Relaxed crystal structures

Lu12Zr11PO41N (P1), relaxed in r2SCAN:
{"group": "P1", "cell": {"a": 11.63, "b": 8.871, "c": 10.835, "alpha": 77.32, "beta": 66.77, "gamma": 65.35}, "sites": [["P", "1a", 0.1581, 0.9011, 0.1334], ["N", "1a", 0.2761, 0.8663, 0.19], ["Lu", "1a", 0.3483, 0.6092, 0.8696], ["Lu", "1a", 0.3405, 0.6055, 0.3687], ["Lu", "1a", 0.6703, 0.981, 0.1683], ["Lu", "1a", 0.6737, 0.9829, 0.6717], ["Lu", "1a", 0.0202, 0.2993, 0.0177], ["Lu", "1a", 0.0146, 0.2736, 0.53], ["Lu", "1a", 0.6553, 0.4002, 0.1379], ["Lu", "1a", 0.6549, 0.3933, 0.6318], ["Lu", "1a", 0.9851, 0.6869, 0.5053], ["Lu", "1a", 0.9925, 0.7044, 1.0059], ["Lu", "1a", 0.3253, 0.0007, 0.3149], ["Lu", "1a", 0.3386, 0.0196, 0.8179], ["Zr", "1a", 0.1663, 0.8728, 0.6349], ["Zr", "1a", 0.5051, 0.2, 0.4457], ["Zr", "1a", 0.5048, 0.2079, 0.9487], ["Zr", "1a", 0.8405, 0.5223, 0.3083], ["Zr", "1a", 0.8363, 0.5268, 0.8131], ["Zr", "1a", 0.8326, 0.1325, 0.3607], ["Zr", "1a", 0.8293, 0.1503, 0.86], ["Zr", "1a", 0.1678, 0.4764, 0.7119], ["Zr", "1a", 0.1755, 0.4653, 0.2203], ["Zr", "1a", 0.4935, 0.8007, 0.5428], ["Zr", "1a", 0.4865, 0.7997, 0.0435], ["O", "1a", 0.0163, 0.9938, 0.234], ["O", "1a", 0.0127, 0.0753, 0.7225], ["O", "1a", 0.3407, 0.3881, 0.5544], ["O", "1a", 0.3408, 0.4073, 0.0495], ["O", "1a", 0.6596, 0.6025, 0.4491], ["O", "1a", 0.6585, 0.5963, 0.9626], ["O", "1a", 0.1461, 0.7504, 0.0859], ["O", "1a", 0.1278, 0.6983, 0.5802], ["O", "1a", 0.4949, 0.0025, 0.3743], ["O", "1a", 0.5014, 0.0115, 0.8751], ["O", "1a", 0.8267, 0.3574, 0.209], ["O", "1a", 0.8072, 0.3774, 0.7141], ["O", "1a", 0.8633, 0.2864, 0.4518], ["O", "1a", 0.8666, 0.2966, 0.9529], ["O", "1a", 0.1742, 0.659, 0.8106], ["O", "1a", 0.1735, 0.6106, 0.3344], ["O", "1a", 0.511, 0.9936, 0.6121], ["O", "1a", 0.499, 1.0001, 0.1145], ["O", "1a", 0.1607, 0.0338, 0.0094], ["O", "1a", 0.1374, 0.0247, 0.4751], ["O", "1a", 0.4742, 0.3674, 0.2935], ["O", "1a", 0.4715, 0.3664, 0.7934], ["O", "1a", 0.8097, 0.7353, 0.193], ["O", "1a", 0.8032, 0.7357, 0.7003], ["O", "1a", 0.8518, 0.9383, -0.024], ["O", "1a", 0.8466, 0.9307, 0.4836], ["O", "1a", 0.2119, 0.2591, 0.3308], ["O", "1a", 0.2036, 0.2747, 0.8378], ["O", "1a", 0.5158, 0.6483, 0.2103], ["O", "1a", 0.5173, 0.634, 0.6954], ["O", "1a", 0.2989, 0.8967, 0.7001], ["O", "1a", 0.6361, 0.2226, 0.5199], ["O", "1a", 0.6339, 0.2276, 0.0268], ["O", "1a", 0.966, 0.5235, 0.3964], ["O", "1a", 0.9679, 0.5448, 0.8956], ["O", "1a", 0.7032, 0.1278, 0.2762], ["O", "1a", 0.7032, 0.1363, 0.7762], ["O", "1a", 0.0371, 0.4436, 0.6426], ["O", "1a", 0.0442, 0.4617, 0.131], ["O", "1a", 0.361, 0.7781, 0.4725], ["O", "1a", 0.3982, 0.7786, 0.9288]]}

Lu12Zr10GeSiO42 (P1), relaxed in r2SCAN:
{"group": "P1", "cell": {"a": 8.732, "b": 10.779, "c": 10.808, "alpha": 94.67, "beta": 100.31, "gamma": 109.13}, "sites": [["Lu", "1a", 0, 0, 0], ["Lu", "1a", -0.0041, -0.0015, 0.4833], ["Lu", "1a", 0.0808, 0.3651, 0.9904], ["Lu", "1a", 0.1149, 0.3592, 0.5498], ["Lu", "1a", 0.2952, 0.6609, 0.4478], ["Lu", "1a", 0.3421, 0.6684, 0.9887], ["Lu", "1a", 0.3999, 0.0131, 0.0092], ["Lu", "1a", 0.4357, 0.0131, 0.5411], ["Lu", "1a", 0.6528, 0.3195, 0.4454], ["Lu", "1a", 0.6786, 0.3272, 0.9723], ["Lu", "1a", 0.7384, 0.6758, 0.0075], ["Lu", "1a", 0.7632, 0.6807, 0.5249], ["Ge", "1a", 0.8036, 0.1581, 0.7006], ["Zr", "1a", 0.1631, 0.8386, 0.7075], ["Zr", "1a", 0.1784, 0.8477, 0.2193], ["Zr", "1a", 0.2215, 0.163, 0.7879], ["Zr", "1a", 0.2285, 0.17, 0.2961], ["Zr", "1a", 0.5013, 0.5107, 0.7114], ["Zr", "1a", 0.5194, 0.5122, 0.2226], ["Zr", "1a", 0.5639, 0.8285, 0.7806], ["Zr", "1a", 0.5816, 0.842, 0.2905], ["Zr", "1a", 0.8881, 0.4944, 0.7502], ["Zr", "1a", 0.9159, 0.4854, 0.2668], ["Si", "1a", 0.8017, 0.151, 0.198], ["O", "1a", 0.0122, 0.811, 0.536], ["O", "1a", 0.0802, 0.1807, 0.9132], ["O", "1a", 0.1004, 0.4681, 0.3898], ["O", "1a", 0.0918, 0.6707, 0.2795], ["O", "1a", 0.1022, 0.1957, 0.4265], ["O", "1a", 0.1018, 0.5295, 0.8841], ["O", "1a", 0.1166, 0.9671, 0.3346], ["O", "1a", 0.1496, 0.9659, 0.8585], ["O", "1a", 0.2436, 0.046, 0.1358], ["O", "1a", 0.2416, 0.0356, 0.641], ["O", "1a", 0.311, 0.3371, 0.7184], ["O", "1a", 0.3187, 0.492, 0.0849], ["O", "1a", 0.3193, 0.5418, 0.5968], ["O", "1a", 0.3476, 0.8144, 0.6197], ["O", "1a", 0.3703, 0.84, 0.1273], ["O", "1a", 0.3698, 0.8391, 0.8695], ["O", "1a", 0.3981, 0.8674, 0.3779], ["O", "1a", 0.4167, 0.1585, 0.4221], ["O", "1a", 0.4175, 0.3396, 0.28], ["O", "1a", 0.431, 0.1924, 0.9134], ["O", "1a", 0.4956, 0.6427, 0.3624], ["O", "1a", 0.4987, 0.6382, 0.8678], ["O", "1a", 0.5978, 0.7117, 0.1455], ["O", "1a", 0.6298, 0.7098, 0.6679], ["O", "1a", 0.6479, 0.4665, 0.6004], ["O", "1a", 0.6534, 0.0138, 0.7299], ["O", "1a", 0.6641, 0.1392, 0.0675], ["O", "1a", 0.683, 0.49, 0.112], ["O", "1a", 0.6753, 0.1652, 0.5608], ["O", "1a", 0.7123, 0.5006, 0.8609], ["O", "1a", 0.7347, 0.0172, 0.2622], ["O", "1a", 0.7489, 0.5241, 0.3685], ["O", "1a", 0.7498, 0.8716, 0.9327], ["O", "1a", 0.7465, 0.8649, 0.4513], ["O", "1a", 0.7955, 0.2762, 0.2953], ["O", "1a", 0.83, 0.2896, 0.8238], ["O", "1a", 0.9106, 0.3971, 0.5954], ["O", "1a", 0.9225, 0.3972, 0.0975], ["O", "1a", 0.9791, 0.1533, 0.1585], ["O", "1a", 0.9627, 0.6797, 0.717], ["O", "1a", 0.9806, 0.1414, 0.6542], ["O", "1a", 0.9914, 0.8001, 0.0669]]}
